Relaxed crystal structures

Y3InSe6 (Cmc21), relaxed in r2SCAN+rVV10:
{"group": "Cmc2_1", "cell": {"a": 11.176, "b": 13.905, "c": 6.845}, "sites": [["Y", "4a", 0, 0.0941, 0], ["Y", "8b", 0.185, 0.4024, 0.0977], ["In", "4a", 0, 0.2962, 0.6237], ["Se", "4a", 0, 0.2787, 0.2529], ["Se", "4a", 0, 0.4661, 0.7926], ["Se", "8b", 0.1632, 0.0354, 0.2964], ["Se", "8b", 0.1743, 0.2271, 0.8297]]}

Y3InTe6 (Cmc21), relaxed in r2SCAN+rVV10:
{"group": "Cmc2_1", "cell": {"a": 12.085, "b": 14.936, "c": 7.33}, "sites": [["Y", "4a", 0, 0.0923, 0], ["Y", "8b", 0.1826, 0.4037, 0.1085], ["In", "4a", 0, 0.2936, 0.6344], ["Te", "4a", 0, 0.2768, 0.2587], ["Te", "4a", 0, 0.4654, 0.8011], ["Te", "8b", 0.1641, 0.0392, 0.3012], ["Te", "8b", 0.1756, 0.2263, 0.8419]]}

Y3AlTe6 (Cmc21), relaxed in r2SCAN+rVV10:
{"group": "Cmc2_1", "cell": {"a": 12.073, "b": 14.855, "c": 7.201}, "sites": [["Y", "4a", 0, 0.0949, 0], ["Y", "8b", 0.1807, 0.4031, 0.1107], ["Al", "4a", 0, 0.2942, 0.6464], ["Te", "4a", 0, 0.2789, 0.2854], ["Te", "4a", 0, 0.4587, 0.7906], ["Te", "8b", 0.164, 0.0387, 0.3034], ["Te", "8b", 0.1698, 0.2304, 0.8286]]}

Y3AlTe4Se2 (Cmc21), relaxed in r2SCAN+rVV10:
{"group": "Cmc2_1", "cell": {"a": 11.658, "b": 14.617, "c": 7.052}, "sites": [["Y", "4a", 0, 0.0879, 0], ["Y", "8b", 0.1916, 0.4093, 0.0825], ["Al", "4a", 0, 0.2913, 0.6235], ["Te", "4a", 0, 0.2806, 0.2576], ["Te", "4a", 0, 0.4584, 0.7645], ["Se", "8b", 0.1595, 0.0308, 0.2891], ["Te", "8b", 0.173, 0.2287, 0.8162]]}

YGeTe3 (Cmc21), relaxed in r2SCAN+rVV10:
{"group": "Cmc2_1", "cell": {"a": 12.663, "b": 7.32, "c": 14.731}, "sites": [["Y", "8b", 0.333, 0.1663, 0.25], ["Ge", "4a", 0, 0.166, 0.3317], ["Ge", "4a", 0, 0.1672, 0.1682], ["Te", "4a", 0, 0.505, 0.3825], ["Te", "8b", 0.1694, 0.9965, 0.3831], ["Te", "4a", 0, 0.8279, 0.1175], ["Te", "8b", 0.1696, 0.3365, 0.1172]]}

Y2SnSiTe6 (Cmc21), relaxed in r2SCAN+rVV10:
{"group": "Cmc2_1", "cell": {"a": 12.759, "b": 7.366, "c": 14.824}, "sites": [["Y", "8b", 0.3331, 0.168, 0.25], ["Sn", "4a", 0, 0.1673, 0.3361], ["Si", "4a", 0, 0.1686, 0.1653], ["Te", "4a", 0, 0.5295, 0.3848], ["Te", "8b", 0.181, 0.9869, 0.3855], ["Te", "4a", 0, 0.8386, 0.1183], ["Te", "8b", 0.165, 0.3335, 0.1193]]}

CsYHf2Te6 (Cmc21), relaxed in r2SCAN+rVV10:
{"group": "Cmc2_1", "cell": {"a": 12.438, "b": 7.178, "c": 18.62}, "sites": [["Hf", "8b", 0.3338, 0.156, 0.25], ["Y", "4a", 0, 0.1547, 0.2502], ["Cs", "4a", 0, 0.8443, 0.5003], ["Te", "4a", 0, 0.5037, 0.3424], ["Te", "8b", 0.177, 0.9809, 0.3423], ["Te", "4a", 0, 0.8024, 0.1572], ["Te", "8b", 0.1765, 0.332, 0.1575]]}

La2YAlTe6 (Cmc21), relaxed in r2SCAN+rVV10:
{"group": "Cmc2_1", "cell": {"a": 12.394, "b": 15.233, "c": 7.37}, "sites": [["Y", "4a", 0, 0.0916, 0], ["La", "8b", 0.1822, 0.4031, 0.1159], ["Al", "4a", 0, 0.2943, 0.6589], ["Te", "4a", 0, 0.2781, 0.3073], ["Te", "4a", 0, 0.4566, 0.7931], ["Te", "8b", 0.1567, 0.0401, 0.3046], ["Te", "8b", 0.1639, 0.229, 0.8394]]}
